Relaxed structures from a DFT study of CH3CCC adsorbed on Co/Si-terminated CoSi2(110)

They can include metastable forms and reference structures, such as a clean host or a free molecule. Learned potentials proposed many of the starting structures, and made any amorphous part.

A slab (C4Co30H3Si60), relaxed in rev-vdW-DF2 with the first 54 atoms held:
97
Lattice="11.3475 0 0 -3.7825 10.6985 0 0 0 25" pbc="T T F"
Co 0 0 6
Si 6.935 0.446 6
Si 9.456 1.337 6
Co 5.043 1.783 6
Si 0.63 2.229 6
Si 3.152 3.12 6
Co -1.261 3.566 6
Si 5.674 4.012 6
Si 8.195 4.904 6
Co 3.783 5.349 6
Si -0.63 5.795 6
Si 1.891 6.687 6
Co -2.522 7.132 6
Si 4.413 7.578 6
Si 6.935 8.47 6
Co 2.522 8.915 6
Si -1.891 9.361 6
Si 0.63 10.253 6
Si 1.261 0.446 7.891
Co 8.195 0.892 7.891
Si 3.783 1.337 7.891
Si 6.304 2.229 7.891
Co 1.891 2.675 7.891
Si 8.826 3.12 7.891
Si 0 4.012 7.891
Co 6.935 4.458 7.891
Si 2.522 4.904 7.891
Si 5.043 5.795 7.891
Co 0.63 6.241 7.891
Si 7.565 6.687 7.891
Si -1.261 7.578 7.891
Co 5.674 8.024 7.891
Si 1.261 8.47 7.891
Si 3.782 9.361 7.891
Co -0.63 9.807 7.891
Si 6.304 10.253 7.891
Co 0 0 9.783
Si 6.935 0.446 9.783
Si 9.456 1.337 9.783
Co 5.043 1.783 9.783
Si 0.63 2.229 9.783
Si 3.152 3.12 9.783
Co -1.261 3.566 9.783
Si 5.674 4.012 9.783
Si 8.195 4.904 9.783
Co 3.783 5.349 9.783
Si -0.63 5.795 9.783
Si 1.891 6.687 9.783
Co -2.522 7.132 9.783
Si 4.413 7.578 9.783
Si 6.935 8.47 9.783
Co 2.522 8.915 9.783
Si -1.891 9.361 9.783
Si 0.63 10.253 9.783
Co 8.148 0.914 11.603
Co 1.907 2.641 11.646
Co 6.95 4.467 11.611
Co 5.702 8.047 11.62
Si 1.228 0.451 11.674
Si 3.814 1.356 11.731
Si 6.266 2.252 11.727
Si 8.838 3.124 11.697
Si -0.008 3.987 11.683
Si 2.56 4.897 11.697
Si 5.056 5.808 11.689
Co 0.636 6.212 11.682
Si 7.571 6.694 11.687
Si -1.25 7.56 11.664
Si 1.276 8.443 11.666
Si 3.807 9.373 11.654
Si 6.285 10.301 11.703
Co -0.618 9.817 11.786
Si 5.774 4.057 13.546
Si 8.194 4.882 13.541
Si -0.713 5.771 13.511
Si 1.984 6.721 13.479
Co 8.801 7.153 13.537
Si 4.486 7.587 13.546
Co 2.603 8.915 13.492
Si -2.021 9.356 13.521
Si 0.8 10.258 13.544
Co 11.265 0.18 13.626
Si 6.965 0.493 13.579
Si 9.286 1.333 13.566
Si 0.73 2.361 13.609
Si 3.079 3.199 13.552
Co -1.24 3.514 13.576
Co 3.839 5.352 13.583
Si 6.893 8.531 13.563
Co 4.982 1.901 13.669
C 1.504 0.255 14.653
C 2.693 0.549 15.025
C 4.066 0.638 15.067
H 5.856 0.299 16.25
C 4.815 0.62 16.389
H 4.833 1.626 16.838
H 0.542 10.636 17.102

A slab (C4Co30H3Si60), relaxed in rev-vdW-DF2 with the first 54 atoms held:
97
Lattice="11.3475 0 0 -3.7825 10.6985 0 0 0 25" pbc="T T F"
Co 0 0 6
Si 6.935 0.446 6
Si 9.456 1.337 6
Co 5.043 1.783 6
Si 0.63 2.229 6
Si 3.152 3.12 6
Co -1.261 3.566 6
Si 5.674 4.012 6
Si 8.195 4.904 6
Co 3.783 5.349 6
Si -0.63 5.795 6
Si 1.891 6.687 6
Co -2.522 7.132 6
Si 4.413 7.578 6
Si 6.935 8.47 6
Co 2.522 8.915 6
Si -1.891 9.361 6
Si 0.63 10.253 6
Si 1.261 0.446 7.891
Co 8.195 0.892 7.891
Si 3.783 1.337 7.891
Si 6.304 2.229 7.891
Co 1.891 2.675 7.891
Si 8.826 3.12 7.891
Si 0 4.012 7.891
Co 6.935 4.458 7.891
Si 2.522 4.904 7.891
Si 5.043 5.795 7.891
Co 0.63 6.241 7.891
Si 7.565 6.687 7.891
Si -1.261 7.578 7.891
Co 5.674 8.024 7.891
Si 1.261 8.47 7.891
Si 3.782 9.361 7.891
Co -0.63 9.807 7.891
Si 6.304 10.253 7.891
Co 0 0 9.783
Si 6.935 0.446 9.783
Si 9.456 1.337 9.783
Co 5.043 1.783 9.783
Si 0.63 2.229 9.783
Si 3.152 3.12 9.783
Co -1.261 3.566 9.783
Si 5.674 4.012 9.783
Si 8.195 4.904 9.783
Co 3.783 5.349 9.783
Si -0.63 5.795 9.783
Si 1.891 6.687 9.783
Co -2.522 7.132 9.783
Si 4.413 7.578 9.783
Si 6.935 8.47 9.783
Co 2.522 8.915 9.783
Si -1.891 9.361 9.783
Si 0.63 10.253 9.783
Co 8.198 0.889 11.639
Co 6.922 4.457 11.596
Co 5.674 8.031 11.603
Si 1.233 0.438 11.713
Si 3.81 1.34 11.679
Si 6.292 2.226 11.715
Si 8.809 3.115 11.673
Si -0.022 4.028 11.672
Si 2.527 4.928 11.666
Si 5.04 5.804 11.688
Co 0.632 6.245 11.673
Si 7.558 6.683 11.686
Si -1.274 7.549 11.668
Si 1.28 8.456 11.663
Si 3.783 9.37 11.686
Co -0.618 9.816 11.716
Si 6.321 10.256 11.727
Co 1.866 2.653 11.757
Si 3.235 3.231 13.414
Si -1.975 9.238 13.406
Co 10.038 3.57 13.519
Si 5.748 4.055 13.546
Si 8.128 4.862 13.54
Si -0.684 5.771 13.505
Si 1.942 6.715 13.519
Si 4.446 7.63 13.533
Co 2.526 8.937 13.539
Si 6.962 0.478 13.576
Si 9.409 1.317 13.577
Si 0.525 2.258 13.586
Co 3.808 5.379 13.565
Co 8.787 7.095 13.567
Si 6.85 8.438 13.552
Si 0.67 10.213 13.588
Co 5.016 1.863 13.653
Co -3.739 10.624 13.666
C 3.648 0.857 14.65
C 2.417 0.955 14.995
C 1.065 1.162 15.081
H 10.676 1.616 16.301
C 0.344 1.215 16.418
H 0.265 0.208 16.858
H 0.897 1.853 17.126

A slab (C4Co30H3Si60), relaxed in rev-vdW-DF2 with the first 54 atoms held:
97
Lattice="11.3475 0 0 -3.7825 10.6985 0 0 0 25" pbc="T T F"
Co 0 0 6
Si 6.935 0.446 6
Si 9.456 1.337 6
Co 5.043 1.783 6
Si 0.63 2.229 6
Si 3.152 3.12 6
Co -1.261 3.566 6
Si 5.674 4.012 6
Si 8.195 4.904 6
Co 3.783 5.349 6
Si -0.63 5.795 6
Si 1.891 6.687 6
Co -2.522 7.132 6
Si 4.413 7.578 6
Si 6.935 8.47 6
Co 2.522 8.915 6
Si -1.891 9.361 6
Si 0.63 10.253 6
Si 1.261 0.446 7.891
Co 8.195 0.892 7.891
Si 3.783 1.337 7.891
Si 6.304 2.229 7.891
Co 1.891 2.675 7.891
Si 8.826 3.12 7.891
Si 0 4.012 7.891
Co 6.935 4.458 7.891
Si 2.522 4.904 7.891
Si 5.043 5.795 7.891
Co 0.63 6.241 7.891
Si 7.565 6.687 7.891
Si -1.261 7.578 7.891
Co 5.674 8.024 7.891
Si 1.261 8.47 7.891
Si 3.782 9.361 7.891
Co -0.63 9.807 7.891
Si 6.304 10.253 7.891
Co 0 0 9.783
Si 6.935 0.446 9.783
Si 9.456 1.337 9.783
Co 5.043 1.783 9.783
Si 0.63 2.229 9.783
Si 3.152 3.12 9.783
Co -1.261 3.566 9.783
Si 5.674 4.012 9.783
Si 8.195 4.904 9.783
Co 3.783 5.349 9.783
Si -0.63 5.795 9.783
Si 1.891 6.687 9.783
Co -2.522 7.132 9.783
Si 4.413 7.578 9.783
Si 6.935 8.47 9.783
Co 2.522 8.915 9.783
Si -1.891 9.361 9.783
Si 0.63 10.253 9.783
Co 8.19 0.883 11.634
Co 6.934 4.444 11.632
Co 0.611 6.245 11.64
Co 5.693 8.009 11.604
Si 1.232 0.461 11.712
Si 3.813 1.356 11.732
Si 6.293 2.222 11.716
Co 1.881 2.684 11.656
Si 8.828 3.102 11.688
Si -0.006 4.008 11.71
Si 2.512 4.933 11.672
Si 5.056 5.785 11.671
Si 7.579 6.669 11.692
Si -1.274 7.575 11.693
Si 1.273 8.448 11.667
Si 3.793 9.349 11.677
Co -0.609 9.836 11.743
Si 6.283 10.242 11.654
Si 3.194 3.226 13.448
Co 10.062 3.549 13.548
Si 8.161 4.86 13.541
Co 3.826 5.393 13.519
Si -0.629 5.772 13.526
Si 1.91 6.677 13.52
Si 4.45 7.598 13.522
Co 2.548 8.89 13.521
Si -2.003 9.304 13.451
Co 7.46 10.608 13.522
Si 6.965 0.428 13.551
Si 9.403 1.315 13.594
Co 5.082 1.817 13.641
Si 0.577 2.154 13.593
Si 5.708 4.015 13.584
Co 8.81 7.086 13.577
Si 6.879 8.389 13.566
Si 0.702 10.193 13.602
C 2.1 2.265 14.698
C 3.09 1.466 14.985
C 4.141 0.615 15.125
H 1.969 10.502 16.317
C 4.795 0.324 16.461
H 4.982 1.254 17.018
H 0.36 10.378 17.071

A slab (C4Co30H3Si60), relaxed in rev-vdW-DF2 with the first 54 atoms held:
97
Lattice="11.3475 0 0 -3.7825 10.6985 0 0 0 25" pbc="T T F"
Co 0 0 6
Si 6.935 0.446 6
Si 9.456 1.337 6
Co 5.043 1.783 6
Si 0.63 2.229 6
Si 3.152 3.12 6
Co -1.261 3.566 6
Si 5.674 4.012 6
Si 8.195 4.904 6
Co 3.783 5.349 6
Si -0.63 5.795 6
Si 1.891 6.687 6
Co -2.522 7.132 6
Si 4.413 7.578 6
Si 6.935 8.47 6
Co 2.522 8.915 6
Si -1.891 9.361 6
Si 0.63 10.253 6
Si 1.261 0.446 7.891
Co 8.195 0.892 7.891
Si 3.783 1.337 7.891
Si 6.304 2.229 7.891
Co 1.891 2.675 7.891
Si 8.826 3.12 7.891
Si 0 4.012 7.891
Co 6.935 4.458 7.891
Si 2.522 4.904 7.891
Si 5.043 5.795 7.891
Co 0.63 6.241 7.891
Si 7.565 6.687 7.891
Si -1.261 7.578 7.891
Co 5.674 8.024 7.891
Si 1.261 8.47 7.891
Si 3.782 9.361 7.891
Co -0.63 9.807 7.891
Si 6.304 10.253 7.891
Co 0 0 9.783
Si 6.935 0.446 9.783
Si 9.456 1.337 9.783
Co 5.043 1.783 9.783
Si 0.63 2.229 9.783
Si 3.152 3.12 9.783
Co -1.261 3.566 9.783
Si 5.674 4.012 9.783
Si 8.195 4.904 9.783
Co 3.783 5.349 9.783
Si -0.63 5.795 9.783
Si 1.891 6.687 9.783
Co -2.522 7.132 9.783
Si 4.413 7.578 9.783
Si 6.935 8.47 9.783
Co 2.522 8.915 9.783
Si -1.891 9.361 9.783
Si 0.63 10.253 9.783
Co 1.846 2.656 11.632
Co 0.598 6.221 11.63
Co 5.629 7.998 11.612
Co -0.585 9.806 11.588
Si 1.288 0.411 11.684
Co 8.235 0.894 11.693
Si 3.768 1.346 11.674
Si 6.323 2.22 11.713
Si 8.816 3.126 11.653
Si -0.048 3.988 11.742
Co 6.96 4.501 11.724
Si 2.487 4.886 11.693
Si 4.991 5.788 11.706
Si 7.539 6.748 11.653
Si -1.259 7.595 11.69
Si 1.276 8.447 11.695
Si 3.766 9.371 11.726
Si 6.324 10.177 11.662
Si 5.553 3.996 13.436
Si 9.65 1.07 13.546
Co 4.963 1.804 13.524
Co -2.597 7.352 13.546
Co -3.635 10.392 13.524
Si 6.948 0.502 13.627
Si 0.619 2.099 13.578
Si 3.021 3.089 13.583
Co 9.999 3.459 13.578
Si 8.206 5.134 13.583
Co 3.695 5.329 13.582
Si -0.686 5.842 13.56
Si 1.775 6.657 13.575
Si 4.391 7.559 13.556
Si 6.695 8.344 13.649
Co 2.504 8.887 13.553
Si -1.572 9.419 13.645
Si 0.656 10.255 13.584
C 8.348 3.769 14.798
C 8.447 2.512 14.946
C 8.312 1.086 14.962
H 4.678 9.948 16.087
C 8.435 0.332 16.276
H 9.358 0.614 16.807
H 7.578 0.554 16.932

A slab (C4Co30H3Si60), relaxed in rev-vdW-DF2 with the first 54 atoms held:
97
Lattice="11.3475 0 0 -3.7825 10.6985 0 0 0 25" pbc="T T F"
Co 0 0 6
Si 6.935 0.446 6
Si 9.456 1.337 6
Co 5.043 1.783 6
Si 0.63 2.229 6
Si 3.152 3.12 6
Co -1.261 3.566 6
Si 5.674 4.012 6
Si 8.195 4.904 6
Co 3.783 5.349 6
Si -0.63 5.795 6
Si 1.891 6.687 6
Co -2.522 7.132 6
Si 4.413 7.578 6
Si 6.935 8.47 6
Co 2.522 8.915 6
Si -1.891 9.361 6
Si 0.63 10.253 6
Si 1.261 0.446 7.891
Co 8.195 0.892 7.891
Si 3.783 1.337 7.891
Si 6.304 2.229 7.891
Co 1.891 2.675 7.891
Si 8.826 3.12 7.891
Si 0 4.012 7.891
Co 6.935 4.458 7.891
Si 2.522 4.904 7.891
Si 5.043 5.795 7.891
Co 0.63 6.241 7.891
Si 7.565 6.687 7.891
Si -1.261 7.578 7.891
Co 5.674 8.024 7.891
Si 1.261 8.47 7.891
Si 3.782 9.361 7.891
Co -0.63 9.807 7.891
Si 6.304 10.253 7.891
Co 0 0 9.783
Si 6.935 0.446 9.783
Si 9.456 1.337 9.783
Co 5.043 1.783 9.783
Si 0.63 2.229 9.783
Si 3.152 3.12 9.783
Co -1.261 3.566 9.783
Si 5.674 4.012 9.783
Si 8.195 4.904 9.783
Co 3.783 5.349 9.783
Si -0.63 5.795 9.783
Si 1.891 6.687 9.783
Co -2.522 7.132 9.783
Si 4.413 7.578 9.783
Si 6.935 8.47 9.783
Co 2.522 8.915 9.783
Si -1.891 9.361 9.783
Si 0.63 10.253 9.783
Co 1.904 2.675 11.596
Co 0.627 6.243 11.639
Co -0.631 9.8 11.603
Si 1.268 0.449 11.686
Co 8.194 0.887 11.673
Si 3.786 1.328 11.688
Si 6.299 2.204 11.666
Si 8.848 3.104 11.672
Si 0.017 4.017 11.673
Si 2.533 4.906 11.714
Si 5.016 5.792 11.679
Si 7.593 6.694 11.714
Si -1.278 7.575 11.727
Co 5.661 8.014 11.716
Si 1.26 8.461 11.686
Si 3.764 9.375 11.663
Si 6.317 10.281 11.668
Co 6.96 4.479 11.757
Si 5.59 3.902 13.414
Si 7.018 8.592 13.406
Si 6.884 0.418 13.519
Si 9.509 1.361 13.505
Si 0.698 2.27 13.54
Si 3.078 3.077 13.546
Co -1.212 3.562 13.519
Co 2.517 8.894 13.539
Si 0.598 10.2 13.533
Co 0.038 0.037 13.567
Co 5.018 1.753 13.564
Si 8.301 4.874 13.586
Si -0.584 5.815 13.577
Si 1.864 6.654 13.575
Si 4.373 7.618 13.588
Si -1.807 9.393 13.552
Co 3.808 5.269 13.653
Co 8.782 7.207 13.666
C 5.177 6.274 14.65
C 6.407 6.176 14.995
C 7.76 5.969 15.081
H -1.852 5.518 16.304
C 8.48 5.92 16.418
H 8.56 6.929 16.851
H 7.927 5.287 17.13
